Relaxed crystal structures

Eu2Ir2I (P-6m2), relaxed in r2SCAN:
{"group": "P-6m2", "cell": {"a": 4.326, "c": 8.708}, "sites": [["Eu", "2g", 0, 0, 0.2184], ["Ir", "1c", "1/3", "2/3", 0], ["Ir", "1e", "2/3", "1/3", 0], ["I", "1d", "1/3", "2/3", 0.5]]}

Gd2Fe2I (P-6m2), relaxed in r2SCAN:
{"group": "P-6m2", "cell": {"a": 4.111, "c": 8.582}, "sites": [["Gd", "2g", 0, 0, 0.2085], ["Fe", "1c", "1/3", "2/3", 0], ["Fe", "1e", "2/3", "1/3", 0], ["I", "1d", "1/3", "2/3", 0.5]]}

Y2Fe2Br (P-6m2), relaxed in PBE:
{"group": "P-6m2", "cell": {"a": 3.917, "c": 8.3}, "sites": [["Y", "2g", 0, 0, 0.2181], ["Fe", "1c", "1/3", "2/3", 0], ["Fe", "1e", "2/3", "1/3", 0], ["Br", "1d", "1/3", "2/3", 0.5]]}

Y2B2Cl (P-6m2), relaxed in PBE:
{"group": "P-6m2", "cell": {"a": 3.38, "c": 7.958}, "sites": [["Y", "2g", 0, 0, 0.2262], ["B", "1c", "1/3", "2/3", 0], ["B", "1e", "2/3", "1/3", 0], ["Cl", "1d", "1/3", "2/3", 0.5]]}

Y2B2Cl (P-6m2), relaxed in r2SCAN:
{"group": "P-6m2", "cell": {"a": 3.385, "c": 7.911}, "sites": [["Y", "2g", 0, 0, 0.2273], ["B", "1c", "1/3", "2/3", 0], ["B", "1e", "2/3", "1/3", 0], ["Cl", "1d", "1/3", "2/3", 0.5]]}

Y2OsBI (P-6m2), relaxed in PBE:
{"group": "P-6m2", "cell": {"a": 3.888, "c": 8.586}, "sites": [["Y", "2g", 0, 0, 0.2098], ["B", "1c", "1/3", "2/3", 0], ["Os", "1e", "2/3", "1/3", 0], ["I", "1d", "1/3", "2/3", 0.5]]}

Lu2Os2I (P-6m2), relaxed in r2SCAN:
{"group": "P-6m2", "cell": {"a": 4.244, "c": 8.323}, "sites": [["Lu", "2g", 0, 0, 0.206], ["Os", "1c", "1/3", "2/3", 0], ["Os", "1e", "2/3", "1/3", 0], ["I", "1d", "1/3", "2/3", 0.5]]}

Gd2Co2I (P-6m2), relaxed in r2SCAN:
{"group": "P-6m2", "cell": {"a": 4.002, "c": 8.596}, "sites": [["Gd", "2g", 0, 0, 0.2115], ["Co", "1c", "1/3", "2/3", 0], ["Co", "1e", "2/3", "1/3", 0], ["I", "1d", "1/3", "2/3", 0.5]]}

Lu2Co2I (P-6m2), relaxed in r2SCAN:
{"group": "P-6m2", "cell": {"a": 3.947, "c": 8.292}, "sites": [["Lu", "2g", 0, 0, 0.2054], ["Co", "1c", "1/3", "2/3", 0], ["Co", "1e", "2/3", "1/3", 0], ["I", "1d", "1/3", "2/3", 0.5]]}

La2Os2I (P-6m2), relaxed in r2SCAN:
{"group": "P-6m2", "cell": {"a": 4.312, "c": 9.08}, "sites": [["La", "2g", 0, 0, 0.2158], ["Os", "1c", "1/3", "2/3", 0], ["Os", "1e", "2/3", "1/3", 0], ["I", "1d", "1/3", "2/3", 0.5]]}
